Relaxed structures: Si0.75Ge0.25/Si0.90625Ge0.09375 on Si0.90625Ge0.09375(001)

Each layer is strained to the substrate's lattice, and an alloy is one quasirandom cell.

Bulk Si0.75Ge0.25, strained in its (001) plane (8 Ge and 24 Si atoms), relaxed in r2SCAN+rVV10:
32
Lattice="7.7103 0 0 0 7.7103 0 0 0 11.0031" pbc="T T T"
Si 0.004 0.008 0.694
Si 3.851 0.003 0.688
Si 0.024 3.849 0.668
Si 3.832 3.853 0.663
Si 5.775 0.023 2.039
Ge 5.78 3.83 2.032
Si 1.931 3.859 2.047
Si 1.935 7.707 2.053
Si 1.955 1.927 3.397
Si 5.754 1.907 3.422
Si 1.932 5.784 3.419
Ge 5.779 5.804 3.447
Ge 0.002 1.92 4.766
Si 3.85 1.943 4.789
Si 0.031 5.79 4.796
Si 3.824 5.766 4.816
Ge 3.852 0.006 6.196
Si 3.831 3.848 6.168
Ge 0.025 3.872 6.189
Ge 0.004 7.692 6.218
Si 1.932 0.024 7.594
Si 1.955 3.831 7.572
Ge 5.753 3.858 7.589
Si 5.778 7.707 7.61
Si 1.932 1.927 8.948
Si 5.78 1.908 8.974
Ge 1.935 5.783 8.954
Si 5.776 5.803 8.981
Si 0.011 1.925 10.315
Si 3.846 1.921 10.32
Si 3.872 5.79 10.345
Si 7.695 5.786 10.341

A superlattice of the two layers (14 Ge and 82 Si atoms), relaxed in r2SCAN:
96
Lattice="7.7103 0 0 0 7.7103 0 0 0 32.8503" pbc="T T T"
Si 3.826 3.859 0.65
Si 0.002 0.002 0.693
Si 0.029 3.855 0.665
Si 3.852 7.709 0.667
Si 5.77 0.017 2.031
Ge 5.777 3.838 2.021
Si 1.934 3.861 2.045
Si 1.939 7.706 2.044
Si 1.958 1.926 3.391
Si 5.75 1.908 3.409
Si 1.934 5.786 3.418
Ge 5.776 5.805 3.448
Ge 0.001 1.919 4.759
Si 3.851 1.944 4.786
Si 0.032 5.792 4.796
Si 3.822 5.766 4.819
Ge 3.852 0.008 6.199
Si 3.831 3.847 6.171
Ge 0.025 3.872 6.189
Ge 0.003 7.694 6.221
Si 1.933 0.025 7.6
Si 1.956 3.83 7.577
Ge 5.752 3.858 7.597
Si 5.778 7.708 7.619
Si 1.933 1.928 8.958
Si 5.779 1.908 8.985
Ge 1.936 5.782 8.963
Si 5.775 5.804 8.992
Si 0.011 1.926 10.324
Si 3.845 1.92 10.333
Si 3.871 5.791 10.36
Si 7.695 5.786 10.351
Si 0.006 0.008 11.704
Si 3.849 0.005 11.71
Si 0.024 3.848 11.684
Si 3.831 3.852 11.681
Si 5.782 0.026 13.052
Ge 5.78 3.827 13.052
Si 1.931 3.858 13.065
Si 1.929 7.707 13.075
Si 1.95 1.929 14.419
Si 5.76 1.902 14.445
Si 1.927 5.781 14.44
Ge 5.785 5.808 14.46
Ge 0.005 1.924 15.813
Si 3.85 1.923 15.808
Si 0.029 5.784 15.833
Si 3.827 5.785 15.827
Si 3.847 0.002 17.176
Si 0.004 3.874 17.198
Si 3.852 3.851 17.171
Si 0.008 7.689 17.202
Si 1.934 0.002 18.544
Si 1.934 3.852 18.544
Si 5.777 3.86 18.538
Si 5.777 7.704 18.538
Si 1.931 1.923 19.899
Si 5.78 1.927 19.893
Si 1.934 5.785 19.891
Si 5.777 5.782 19.905
Si 0.002 1.923 21.247
Si 0.009 5.785 21.247
Si 3.854 1.923 21.259
Si 3.846 5.785 21.259
Si 0.004 0 22.611
Si 0.028 3.853 22.59
Si 3.827 3.856 22.603
Si 3.851 7.707 22.624
Si 1.923 0.004 23.984
Si 1.923 3.85 23.983
Ge 5.788 3.876 23.962
Si 5.788 7.69 23.964
Si 1.904 5.783 25.331
Si 1.926 1.927 25.355
Ge 5.783 1.901 25.377
Si 5.808 5.807 25.351
Si 0.029 1.925 26.743
Si 3.826 1.925 26.746
Si 0.004 5.787 26.719
Ge 3.852 5.786 26.721
Si 3.848 0.02 28.113
Si 3.851 3.836 28.109
Si 0.004 3.86 28.084
Si 0.007 7.707 28.089
Si 5.789 3.851 29.45
Si 5.788 0.006 29.45
Si 1.921 3.859 29.456
Si 1.921 7.708 29.455
Si 1.92 1.924 30.803
Si 5.79 1.928 30.817
Si 1.923 5.788 30.811
Si 5.786 5.783 30.805
Si 0.008 1.923 32.174
Si 3.846 1.926 32.157
Si 0.001 5.789 32.173
Si 3.854 5.787 32.155
